Relaxed structures from a DFT study of H at the asymmetric 52.2° grain boundary (3 -4 0)/(2 -11 10) (Σ75) in bcc W

They can include metastable forms and reference structures, such as a clean host or a free molecule. Learned potentials proposed many of the starting structures, and made any amorphous part.

A form of the boundary (8 H and 292 W atoms), relaxed in r2SCAN:
300
Lattice="9.507 0 -0.0033 -3.169 15.8449 -0.0109 1.7332 1.8697 31.4973" pbc="T T T"
W 0.811 6.813 0.156
W 3.974 6.817 0.155
W 7.147 6.818 0.153
W -0.756 4.593 0.454
W 2.409 4.593 0.452
W 5.579 4.596 0.454
W 0.82 2.361 0.76
W 3.99 2.367 0.75
W 7.156 2.366 0.755
W 2.377 0.157 1.114
W 5.537 0.157 1.121
W 8.703 0.155 1.124
W -2.418 13.804 1.454
W 0.755 13.801 1.458
W 3.918 13.796 1.457
W -0.842 11.575 1.752
W 2.334 11.573 1.767
W 5.497 11.581 1.76
W 0.786 9.331 2.054
W 3.95 9.336 2.066
W 7.103 9.336 2.054
W -0.755 7.117 2.392
W 2.408 7.117 2.398
W 5.575 7.129 2.392
W 0.855 4.916 2.661
W 4.021 4.928 2.657
W 7.194 4.935 2.654
W 2.424 2.682 2.932
W 5.601 2.687 2.933
W 8.754 2.68 2.942
W 0.749 0.456 3.359
W 3.938 0.463 3.395
W 7.082 0.47 3.358
W -0.87 14.13 3.685
W 2.284 14.138 3.71
W 5.46 14.136 3.691
W 0.704 11.904 3.935
W 7.035 11.917 3.943
W 3.876 11.898 3.957
W -0.837 9.629 4.2
W 2.392 9.611 4.261
W 5.507 9.643 4.267
W 0.872 7.388 4.676
W 4.032 7.403 4.664
W 7.213 7.397 4.651
W -0.656 5.208 4.908
W 2.509 5.211 4.913
W 5.683 5.237 4.892
W 0.93 2.989 5.044
W 4.112 2.994 5.026
W 7.261 3.02 5.053
H 6.675 0.429 5.537
W 2.249 0.767 5.601
W 8.573 0.746 5.676
W 3.689 14.431 6.041
W 6.952 14.485 6.011
W -0.991 12.223 6.119
W 2.181 12.163 6.108
W 5.358 12.276 6.125
W 0.566 14.395 6.076
W 0.67 9.927 6.212
W 7.063 9.927 6.327
W 5 0.878 6.533
W 3.945 9.943 6.464
W 5.732 7.702 6.944
W -0.601 7.68 7.045
W 9.051 2.977 7.146
W 4.258 5.367 7.146
W 2.792 3.018 7.156
W 5.958 3.256 7.236
W 1.054 5.272 7.174
W 7.45 5.475 7.201
W 2.564 7.526 7.17
H 4.182 8.463 7.799
W 1.898 9.976 8.331
W -0.847 10.596 8.361
W 6.026 11.284 8.407
W 3.443 12.192 8.406
W 0.727 12.825 8.447
W -1.914 13.527 8.448
W 4.982 14.381 8.446
H 8.196 8.689 8.537
W 2.273 15.069 8.595
W -0.391 15.857 8.578
W 9.635 0.754 8.728
H 6.186 8.146 8.841
W 6.979 1.437 8.974
W 4.264 2.144 9.197
W 1.502 3.013 9.351
W 8.384 3.825 9.421
W 5.742 4.491 9.523
W 3.072 5.213 9.507
W 0.465 6.038 9.63
W 7.355 6.707 9.696
W 4.726 7.393 9.769
W 2.183 8.108 10.087
W -0.408 8.847 10.206
W 6.438 9.602 10.31
W 3.846 10.359 10.394
W 1.198 11.147 10.558
W -1.439 11.867 10.611
W 5.43 12.617 10.651
W 2.782 13.368 10.739
W 0.119 14.097 10.788
W 6.986 14.828 10.844
W 4.346 15.559 10.97
W 1.674 16.267 11.102
W 2.177 1.162 11.224
W 9.035 1.908 11.332
W 6.381 2.646 11.451
W 3.715 3.389 11.581
W 1.065 4.149 11.697
W 7.929 4.891 11.787
W 5.282 5.63 11.864
W 2.662 6.338 12.007
W 0.035 7.078 12.142
W 6.916 7.814 12.22
W 4.287 8.555 12.329
W 1.662 9.309 12.481
W -0.97 10.06 12.583
W 5.916 10.797 12.662
W 3.29 11.549 12.765
W 0.635 12.304 12.876
W 7.499 13.046 12.956
W 4.862 13.777 13.041
W 2.211 14.507 13.149
W -0.44 15.249 13.235
W 6.419 15.978 13.337
W 6.937 0.863 13.448
W 4.29 1.604 13.567
W 1.633 2.335 13.676
W 8.492 3.073 13.783
W 5.85 3.813 13.893
W 3.209 4.552 14.001
W 0.564 5.29 14.115
W 7.426 6.03 14.219
W 4.799 6.772 14.317
W 2.171 7.514 14.443
W -0.466 8.254 14.548
W 6.403 9.002 14.649
W 3.781 9.749 14.753
W 1.145 10.496 14.87
W 8.01 11.239 14.97
W 5.373 11.983 15.074
W 2.737 12.721 15.176
W 0.093 13.461 15.281
W 6.956 14.199 15.379
W 4.311 14.934 15.485
W 1.664 15.666 15.59
W -0.982 16.401 15.698
W 9.042 1.29 15.801
W 6.396 2.025 15.909
W 3.749 2.757 16.014
W 1.104 3.491 16.121
W 7.968 4.229 16.219
W 5.323 4.969 16.323
W 2.687 5.708 16.425
W 0.05 6.452 16.529
W 6.915 7.194 16.63
W 4.279 7.942 16.747
W 1.657 8.689 16.851
W 8.526 9.437 16.951
W 5.889 10.177 17.056
W 3.261 10.919 17.183
W 0.634 11.661 17.28
W 7.496 12.401 17.384
W 4.851 13.139 17.498
W 2.21 13.878 17.607
W -0.432 14.617 17.716
W 6.427 15.355 17.823
W 3.771 16.087 17.933
W 1.123 16.828 18.051
W 1.641 1.713 18.162
W 8.5 2.442 18.264
W 5.849 3.184 18.35
W 3.198 3.914 18.459
W 0.562 4.645 18.544
W 7.426 5.387 18.624
W 4.77 6.142 18.735
W 2.145 6.894 18.837
W 9.03 7.631 18.917
W 6.398 8.382 19.018
W 3.773 9.135 19.17
W 1.144 9.877 19.28
W 8.025 10.613 19.357
W 5.398 11.353 19.492
W 2.778 12.061 19.635
W 0.131 12.8 19.712
W 6.995 13.541 19.803
W 4.345 14.302 19.918
W 1.68 15.045 20.049
W -0.975 15.783 20.167
W 5.883 16.528 20.275
W 6.386 1.424 20.398
W 3.714 2.131 20.53
W 1.074 2.863 20.655
W 7.942 3.594 20.711
W 5.278 4.323 20.76
W 2.631 5.074 20.848
W 9.5 5.824 20.888
W 6.862 6.544 20.941
W 4.214 7.332 21.105
W 1.622 8.089 21.189
W 8.468 8.844 21.293
W 5.878 9.583 21.412
W 3.334 10.297 21.731
W 0.705 10.983 21.804
W 7.595 11.652 21.87
W 4.988 12.478 21.992
W 2.318 13.199 21.977
W -0.324 13.866 22.078
W 6.558 14.677 22.148
W 3.796 15.547 22.303
W 1.082 16.254 22.526
H 1.874 9.545 22.658
W -1.575 16.936 22.772
W 8.451 1.834 22.921
W 5.787 2.622 22.904
H -0.136 9.001 22.962
W 3.078 3.31 23.053
W 9.974 4.163 23.051
W 7.333 4.866 23.052
W 4.618 5.499 23.093
W 2.034 6.407 23.092
W 8.907 7.095 23.138
W 6.162 7.714 23.169
H 3.878 9.228 23.7
W 5.496 10.165 24.329
W 0.61 12.216 24.299
W 7.007 12.419 24.325
W 2.102 14.435 24.263
W 5.268 14.672 24.344
W 3.803 12.323 24.353
W -0.991 14.714 24.354
W 8.661 10.011 24.454
W 2.328 9.989 24.555
W 4.115 7.748 25.036
W 3.06 16.812 24.967
W 0.997 7.764 25.173
W 7.391 7.764 25.287
W 7.494 3.296 25.423
W 2.702 5.415 25.374
W 5.879 5.527 25.391
W 9.051 5.468 25.38
W 1.108 3.206 25.488
W 4.372 3.26 25.458
W -0.513 16.945 25.823
W 5.811 16.924 25.899
H 1.385 17.262 25.963
W 0.799 14.67 26.447
W 3.949 14.697 26.474
W 7.13 14.702 26.455
W 2.378 12.454 26.607
W 5.551 12.48 26.587
W 8.716 12.482 26.591
W 0.847 10.294 26.849
W 4.029 10.288 26.836
W 7.188 10.303 26.824
W 2.553 8.048 27.232
W 5.668 8.08 27.239
W 8.897 8.062 27.299
W 4.184 5.792 27.542
W 1.025 5.773 27.556
W 7.356 5.786 27.564
W 2.601 3.555 27.808
W 5.776 3.552 27.789
W 8.93 3.56 27.815
W 0.978 17.221 28.141
W 4.122 17.228 28.105
W 7.312 17.235 28.141
W -0.694 15.011 28.557
W 2.459 15.004 28.567
W 5.636 15.009 28.568
W 0.867 12.756 28.846
W 4.039 12.763 28.842
W 7.206 12.775 28.838
W 2.485 10.562 29.107
W 5.652 10.574 29.101
W 8.816 10.573 29.108
W 0.957 8.355 29.445
W 4.11 8.354 29.434
W 7.274 8.359 29.445
W 2.563 6.11 29.74
W 5.726 6.118 29.733
W 8.902 6.116 29.748
W 4.142 3.895 30.042
W 7.305 3.89 30.041
W 10.478 3.887 30.045
W -0.643 17.536 30.376
W 2.524 17.534 30.378
W 5.683 17.534 30.386
W 0.904 15.324 30.744
W 4.07 15.324 30.749
W 7.241 15.33 30.74
W 2.481 13.095 31.045
W 5.651 13.098 31.047
W 8.817 13.098 31.045
W 0.913 10.872 31.347
W 4.086 10.874 31.344
W 7.249 10.878 31.343

A form of the boundary (8 H and 292 W atoms), relaxed in r2SCAN:
300
Lattice="9.507 0 -0.0084 -3.169 15.8449 0.0083 1.7449 1.8716 31.485" pbc="T T T"
W 0.808 6.814 0.158
W 3.972 6.815 0.158
W 7.144 6.815 0.158
W -0.764 4.59 0.464
W 2.404 4.591 0.46
W 5.574 4.591 0.462
W 0.812 2.361 0.763
W 3.985 2.363 0.762
W 7.149 2.363 0.765
W 2.376 0.159 1.115
W 5.541 0.156 1.127
W 8.706 0.157 1.119
W -2.41 13.804 1.444
W 0.759 13.806 1.445
W 3.925 13.8 1.451
W -0.836 11.578 1.747
W 2.337 11.576 1.758
W 5.503 11.582 1.754
W 7.105 9.339 2.049
W 0.784 9.335 2.051
W 3.95 9.339 2.062
W -0.762 7.119 2.39
W 2.407 7.119 2.396
W 5.573 7.128 2.391
W 0.843 4.917 2.664
W 4.012 4.926 2.666
W 7.181 4.923 2.669
W 2.42 2.68 2.946
W 5.587 2.683 2.96
W 8.739 2.674 2.962
W 0.756 0.462 3.355
W 3.938 0.462 3.382
W 7.089 0.457 3.376
W -0.86 14.137 3.682
W 2.302 14.143 3.705
W 5.473 14.14 3.687
W 0.712 11.918 3.929
W 3.884 11.905 3.95
W 7.048 11.922 3.938
W -0.836 9.637 4.199
W 2.387 9.625 4.256
W 5.509 9.65 4.261
W 7.204 7.406 4.645
W 0.86 7.395 4.66
W 4.022 7.414 4.655
W -0.675 5.21 4.91
W 2.494 5.217 4.908
W 5.668 5.245 4.894
W 0.909 2.995 5.045
W 4.081 3.007 5.061
W 7.223 2.992 5.09
W 2.246 0.781 5.62
W 8.548 0.745 5.691
W 5.398 0.758 5.81
W 3.745 14.424 6.005
W 0.595 14.458 6.034
W 6.962 14.494 6.008
W 2.192 12.188 6.099
W -0.977 12.255 6.117
W 5.377 12.275 6.116
W 0.67 9.948 6.216
W 7.063 9.946 6.325
W 3.946 9.963 6.455
W 5.721 7.718 6.944
W -0.684 7.722 6.976
W 9.027 2.993 7.143
W 4.238 5.397 7.147
W 2.591 7.589 7.088
W 2.74 3.022 7.17
W 1.039 5.275 7.169
W 7.41 5.464 7.184
W 5.888 3.272 7.253
H 4.176 8.502 7.79
H 0.896 7.003 7.986
W 1.909 10.005 8.339
W -0.843 10.611 8.365
W 6.033 11.305 8.411
W 3.446 12.199 8.395
W 0.73 12.845 8.428
W -1.914 13.54 8.446
W 4.989 14.396 8.436
H 8.203 8.69 8.546
W 2.27 15.092 8.518
W -0.384 15.875 8.525
W 9.643 0.769 8.698
H 6.185 8.161 8.833
W 6.964 1.438 8.93
W 4.26 2.149 9.171
W 1.483 3.037 9.358
W 8.367 3.832 9.417
W 5.734 4.507 9.522
W 3.076 5.234 9.519
W 0.451 6.03 9.677
W 7.348 6.721 9.692
W 4.725 7.411 9.771
W 2.187 8.133 10.103
W -0.406 8.864 10.208
W 6.438 9.618 10.307
W 3.851 10.383 10.393
W 1.202 11.173 10.555
W -1.438 11.885 10.607
W 5.427 12.638 10.646
W 2.781 13.394 10.716
W 0.12 14.116 10.768
W 6.989 14.851 10.833
W 4.343 15.584 10.941
W 1.671 16.279 11.076
W 2.177 1.18 11.207
W 9.025 1.922 11.322
W 6.374 2.658 11.441
W 3.708 3.401 11.571
W 1.057 4.165 11.7
W 7.92 4.905 11.788
W 5.279 5.648 11.863
W 2.661 6.353 12.011
W 0.031 7.097 12.148
W 6.911 7.83 12.215
W 4.284 8.573 12.327
W 1.663 9.331 12.48
W -0.969 10.078 12.577
W 5.916 10.816 12.657
W 3.29 11.571 12.757
W 0.636 12.327 12.866
W 7.498 13.067 12.946
W 4.858 13.798 13.03
W 2.211 14.53 13.13
W -0.44 15.268 13.226
W 6.418 15.996 13.324
W 6.933 0.881 13.439
W 4.286 1.619 13.554
W 1.629 2.352 13.671
W 8.487 3.088 13.778
W 5.844 3.828 13.887
W 3.207 4.566 13.997
W 0.559 5.306 14.116
W 7.423 6.046 14.215
W 4.795 6.787 14.314
W 2.167 7.53 14.442
W -0.469 8.273 14.545
W 6.4 9.02 14.642
W 3.78 9.769 14.746
W 1.145 10.517 14.862
W 8.01 11.261 14.961
W 5.371 12.005 15.064
W 2.735 12.744 15.167
W 0.093 13.484 15.269
W 6.954 14.22 15.369
W 4.309 14.954 15.474
W 1.663 15.686 15.582
W -0.983 16.419 15.69
W 9.038 1.308 15.796
W 6.392 2.041 15.904
W 3.746 2.773 16.011
W 1.102 3.507 16.117
W 7.962 4.244 16.217
W 5.32 4.984 16.318
W 2.684 5.723 16.422
W 0.045 6.467 16.525
W 6.911 7.21 16.623
W 4.275 7.959 16.74
W 1.655 8.707 16.844
W 8.524 9.455 16.941
W 5.888 10.197 17.044
W 3.26 10.94 17.172
W 0.633 11.681 17.271
W 7.496 12.421 17.37
W 4.848 13.161 17.489
W 2.211 13.899 17.598
W -0.432 14.639 17.708
W 6.426 15.376 17.815
W 3.769 16.108 17.932
W 1.122 16.846 18.047
W 1.637 1.731 18.161
W 8.495 2.46 18.26
W 5.844 3.197 18.355
W 3.197 3.929 18.456
W 0.557 4.66 18.54
W 7.42 5.401 18.62
W 4.765 6.156 18.729
W 2.139 6.911 18.828
W 9.024 7.65 18.909
W 6.392 8.397 19.006
W 3.771 9.154 19.159
W 1.144 9.898 19.271
W 8.024 10.63 19.338
W 5.394 11.374 19.475
W 2.776 12.08 19.623
W 0.135 12.822 19.698
W 6.998 13.562 19.786
W 4.347 14.326 19.915
W 1.682 15.07 20.045
W -0.97 15.805 20.163
W 5.878 16.548 20.278
W 6.384 1.448 20.41
W 3.712 2.144 20.545
W 1.066 2.876 20.653
W 7.935 3.612 20.718
W 5.274 4.333 20.77
W 2.628 5.09 20.84
W 9.493 5.842 20.879
W 6.854 6.555 20.931
W 4.204 7.344 21.093
W 1.617 8.11 21.179
W 8.461 8.863 21.278
W 5.868 9.595 21.383
W 3.331 10.316 21.715
W 0.707 11.007 21.794
W 7.604 11.698 21.809
W 4.979 12.493 21.966
W 2.321 13.221 21.964
W -0.312 13.895 22.069
W 6.572 14.691 22.127
W 3.795 15.578 22.315
W 1.091 16.289 22.556
H 1.871 9.567 22.653
W -1.588 16.959 22.788
H -0.148 9.037 22.94
W 8.439 1.853 22.961
W 5.785 2.635 22.967
W 3.066 3.331 23.049
W 9.969 4.187 23.04
W 7.325 4.883 23.058
W 4.609 5.528 23.091
W 2.023 6.422 23.075
W 8.898 7.116 23.121
W 6.147 7.722 23.147
H 7.159 10.725 23.5
H 3.879 9.225 23.696
W 2.167 14.455 24.233
W 0.646 12.263 24.302
W 3.817 12.33 24.339
W 7.016 12.452 24.317
W -0.972 14.735 24.343
W 5.315 14.705 24.316
W 5.464 10.139 24.398
W 2.334 10.01 24.542
W 8.74 10.005 24.51
W 4.11 7.764 25.031
W 0.992 7.781 25.161
W 7.385 7.779 25.27
W 2.678 5.452 25.37
W 5.864 5.539 25.387
W 9.032 5.473 25.369
W 1.094 3.234 25.478
W 4.31 3.304 25.481
W 7.46 3.269 25.452
W 2.658 16.969 25.676
W -0.492 16.982 25.795
W 5.81 16.946 25.866
W 0.832 14.735 26.395
W 3.974 14.72 26.425
W 7.146 14.733 26.441
W 2.387 12.483 26.592
W 5.561 12.511 26.578
W 8.73 12.517 26.576
W 0.852 10.322 26.841
W 4.033 10.314 26.83
W 7.196 10.332 26.825
W 2.546 8.078 27.225
W 5.668 8.102 27.23
W 8.892 8.09 27.287
W 1.008 5.805 27.548
W 4.171 5.822 27.536
W 7.343 5.809 27.556
W 2.582 3.588 27.799
W 5.753 3.584 27.781
W 8.915 3.591 27.803
W 0.967 17.27 28.109
W 4.117 17.266 28.103
W 7.299 17.265 28.13
W 2.468 15.045 28.526
W 5.635 15.047 28.54
W -0.684 15.054 28.523
W 0.874 12.804 28.817
W 4.044 12.802 28.819
W 7.212 12.81 28.822
W 2.482 10.6 29.095
W 5.649 10.609 29.09
W 8.817 10.609 29.096
W 0.95 8.388 29.437
W 4.106 8.388 29.424
W 7.271 8.392 29.435
W 2.552 6.145 29.732
W 8.892 6.15 29.738
W 5.718 6.151 29.728
W 4.13 3.928 30.034
W 7.296 3.922 30.04
W 10.466 3.924 30.042
W -0.651 17.571 30.367
W 2.514 17.571 30.359
W 5.679 17.569 30.371
W 0.906 15.365 30.72
W 4.07 15.365 30.724
W 7.243 15.367 30.723
W 2.481 13.136 31.024
W 5.652 13.137 31.026
W 8.819 13.138 31.022
W 0.911 10.913 31.328
W 4.083 10.912 31.328
W 7.247 10.913 31.328

The guest in the perfect crystal (1 H and 144 W atoms), relaxed in r2SCAN:
145
Lattice="14.4354 0 0 -3.3045 14.0521 0 -6.0872 -6.6128 11.296" pbc="T T T"
W 5.566 7.03 0.002
W 8.347 10.539 0.001
W -0.35 3.147 0.309
W 2.436 6.651 0.316
W 5.217 10.162 0.316
W 7.997 13.673 0.313
W 10.947 2.764 0.627
W -0.696 6.271 0.63
W 2.088 9.783 0.63
W 4.87 13.296 0.63
W 7.825 2.379 0.943
W 10.608 5.893 0.943
W -1.043 9.404 0.944
W 1.742 12.918 0.944
W 4.701 2.002 1.257
W 7.478 5.514 1.257
W 10.261 9.026 1.258
W -1.381 12.53 1.256
H 0.087 0.646 1.65
W 1.617 1.656 1.569
W 4.351 5.138 1.571
W 7.13 8.647 1.571
W 9.906 12.149 1.571
W 12.812 1.264 1.893
W 1.218 4.761 1.885
W 4.001 8.268 1.885
W 6.78 11.781 1.885
W 9.733 0.864 2.2
W -1.915 4.381 2.199
W 0.87 7.889 2.199
W 3.652 11.402 2.199
W 6.608 0.484 2.513
W 9.388 4 2.513
W -2.261 7.51 2.513
W 0.524 11.021 2.514
W 3.482 0.103 2.829
W 6.262 3.62 2.827
W 9.044 7.132 2.826
W -2.608 10.638 2.828
W 3.138 3.247 3.145
W 5.914 6.754 3.14
W 8.695 10.263 3.141
W 0.357 -0.308 3.192
W 11.65 -0.655 3.457
W 0 2.869 3.463
W 2.784 6.375 3.454
W 5.565 9.887 3.454
W 8.522 -1.032 3.768
W -3.139 2.488 3.774
W -0.348 5.994 3.767
W 2.436 9.507 3.768
W 5.394 -1.412 4.083
W 8.173 2.103 4.082
W -3.48 5.617 4.082
W -0.695 9.127 4.082
W 2.268 -1.797 4.402
W 5.046 1.724 4.396
W 7.826 5.238 4.395
W -3.827 8.748 4.396
W -0.872 -2.177 4.717
W 1.916 1.347 4.712
W 4.698 4.86 4.711
W 7.478 8.371 4.709
W 10.434 -2.548 5.024
W -1.221 0.968 5.026
W 1.566 4.481 5.023
W 4.348 7.993 5.022
W 7.305 -2.926 5.337
W 10.085 0.587 5.338
W -1.567 4.102 5.338
W 1.218 7.613 5.337
W 4.177 -3.307 5.652
W 6.957 0.208 5.651
W -4.697 3.723 5.652
W -1.913 7.234 5.65
W 3.828 -0.171 5.966
W 6.61 3.342 5.964
W -5.043 6.855 5.964
W -2.26 10.365 5.967
W 0.696 -0.552 6.283
W 3.479 2.964 6.279
W 6.262 6.476 6.277
W -5.393 9.987 6.28
W -2.436 -0.928 6.593
W 0.347 2.584 6.593
W 3.131 6.097 6.591
W 5.913 9.61 6.593
W 8.87 -1.307 6.906
W -2.784 2.207 6.907
W -0.001 5.719 6.905
W 2.783 9.231 6.906
W 5.74 -1.686 7.22
W 8.522 1.827 7.22
W -3.13 5.34 7.219
W -0.348 8.851 7.22
W 2.61 -2.066 7.534
W 5.392 1.448 7.533
W -6.259 4.96 7.532
W -3.478 8.473 7.534
W -0.522 -2.445 7.848
W 2.261 1.069 7.846
W 5.044 4.58 7.844
W -6.608 8.095 7.845
W -3.652 -2.821 8.16
W -0.87 0.691 8.16
W 1.911 4.201 8.159
W 4.696 7.715 8.155
W 7.652 -3.201 8.472
W -4 0.313 8.474
W -1.219 3.825 8.474
W 1.564 7.337 8.473
W 4.521 -3.579 8.788
W 7.305 -0.067 8.788
W -4.348 3.445 8.789
W -1.566 6.958 8.788
W 1.391 -3.959 9.102
W 4.174 -0.446 9.101
W 6.958 3.065 9.101
W -4.695 6.579 9.101
W -1.737 -4.338 9.415
W 1.044 -0.824 9.416
W 3.826 2.687 9.415
W -7.822 6.195 9.407
W -4.867 -4.714 9.727
W -2.086 -1.201 9.727
W 0.695 2.309 9.729
W 3.474 5.815 9.721
W 6.431 -5.094 10.041
W -5.217 -1.58 10.042
W -2.435 1.931 10.044
W 0.346 5.442 10.042
W 3.302 -5.475 10.356
W 6.086 -1.959 10.356
W -5.565 1.552 10.357
W -2.783 5.065 10.357
W 0.174 -5.853 10.671
W 2.954 -2.338 10.669
W 5.739 1.172 10.671
W -5.912 4.684 10.67
W -2.954 -6.234 10.981
W -0.173 -2.717 10.984
W 2.608 0.795 10.984
W 5.392 4.302 10.983
W 5.041 7.417 11.241
W -3.298 -3.089 11.294

The guest in the perfect crystal (1 H and 143 W atoms), relaxed in r2SCAN:
144
Lattice="14.4354 0 0 -3.3045 14.0521 0 -6.0872 -6.6128 11.296" pbc="T T T"
W 2.772 3.511 0.003
W 5.559 7.026 0.003
W 8.347 10.546 0.002
W -0.357 3.109 0.314
W 2.426 6.647 0.317
W 5.21 10.161 0.316
W 8.024 13.678 0.313
W 10.957 2.75 0.629
W -0.703 6.262 0.63
W 2.075 9.784 0.63
W 4.871 13.296 0.63
W 7.821 2.377 0.943
W 10.601 5.889 0.944
W -1.052 9.399 0.943
W 1.738 12.916 0.943
W 4.693 1.997 1.256
W 7.471 5.511 1.259
W 10.256 9.022 1.256
W -1.413 12.536 1.257
W 1.545 1.616 1.571
W 4.338 5.128 1.571
W 7.127 8.649 1.57
W 9.915 12.172 1.56
W 12.875 1.23 1.873
W 1.208 4.757 1.886
W 3.994 8.266 1.884
W 6.773 11.781 1.886
W 9.73 0.86 2.198
W -1.92 4.377 2.199
W 0.862 7.891 2.2
W 3.642 11.399 2.201
W 6.601 0.482 2.513
W 9.387 3.993 2.509
W -2.269 7.51 2.512
W 0.502 11.03 2.506
W 3.467 0.103 2.825
W 6.252 3.616 2.828
W 9.036 7.132 2.827
W -2.618 10.649 2.822
W 0.334 -0.274 3.117
W 3.113 3.227 3.132
W 5.906 6.751 3.139
W 8.697 10.275 3.133
W 11.649 -0.653 3.447
W -0.009 2.854 3.449
W 2.775 6.367 3.453
W 5.563 9.885 3.454
W 8.514 -1.034 3.769
W 11.306 2.473 3.758
W -0.355 5.994 3.769
W 2.427 9.506 3.766
W 5.38 -1.411 4.08
W 8.17 2.1 4.082
W -3.485 5.611 4.081
W -0.706 9.131 4.08
W 2.253 -1.79 4.401
W 5.033 1.721 4.393
W 7.82 5.235 4.398
W -3.832 8.751 4.393
W -0.875 -2.169 4.714
W 1.905 1.342 4.713
W 4.688 4.856 4.709
W 7.471 8.371 4.71
W 10.432 -2.547 5.023
W -1.223 0.963 5.028
W 1.556 4.473 5.023
W 4.34 7.991 5.027
W 7.298 -2.927 5.337
W 10.084 0.584 5.333
W -1.571 4.095 5.334
W 1.209 7.609 5.337
W 9.733 3.719 5.65
W 4.166 -3.306 5.65
W 6.95 0.208 5.651
W -1.921 7.231 5.65
W 3.819 -0.17 5.963
W 6.599 3.344 5.967
W -5.054 6.854 5.967
W -2.27 10.366 5.964
W 0.689 -0.55 6.274
W 3.471 2.966 6.277
W 6.252 6.477 6.272
W -5.403 9.987 6.279
W -2.443 -0.93 6.591
W 0.341 2.584 6.593
W 3.123 6.098 6.588
W 5.905 9.61 6.588
W 8.861 -1.312 6.908
W -2.791 2.206 6.903
W -0.004 5.72 6.909
W 2.776 9.229 6.901
W 5.733 -1.691 7.22
W 8.514 1.828 7.22
W -3.14 5.339 7.219
W -0.35 8.85 7.222
W 2.602 -2.067 7.536
W 5.383 1.446 7.532
W 8.157 4.967 7.544
W -3.484 8.473 7.532
W -0.533 -2.446 7.848
W 2.254 1.072 7.848
W 5.035 4.585 7.853
W -6.618 8.093 7.851
W -3.669 -2.835 8.168
W -0.877 0.689 8.162
W 1.915 4.213 8.168
W 4.689 7.712 8.185
W 7.644 -3.21 8.479
W -4.007 0.307 8.474
W -1.222 3.823 8.474
W 1.566 7.336 8.479
W 4.525 -3.591 8.794
W 7.297 -0.071 8.789
W -4.358 3.446 8.791
W -1.57 6.957 8.789
W 1.388 -3.96 9.101
W 4.166 -0.452 9.101
W 6.949 3.062 9.103
W -4.698 6.579 9.102
W -1.741 -4.34 9.414
W 1.036 -0.826 9.417
W 3.821 2.683 9.415
W 6.589 6.198 9.415
W -4.889 -4.722 9.731
W -2.097 -1.209 9.73
W 0.692 2.312 9.731
W 3.483 5.833 9.743
W -5.227 -1.582 10.045
W -2.441 1.928 10.042
W 0.339 5.444 10.046
W 6.444 -5.11 10.054
W 3.295 -5.478 10.358
W 6.08 -1.959 10.358
W -5.573 1.551 10.357
W -2.79 5.062 10.358
W 0.16 -5.857 10.671
W 2.954 -2.345 10.671
W 5.731 1.178 10.671
W -5.925 4.687 10.672
W -2.979 -6.237 10.987
W -0.179 -2.721 10.985
W 2.602 0.792 10.985
W 5.379 4.333 10.988
H -4.84 -6.342 11.193
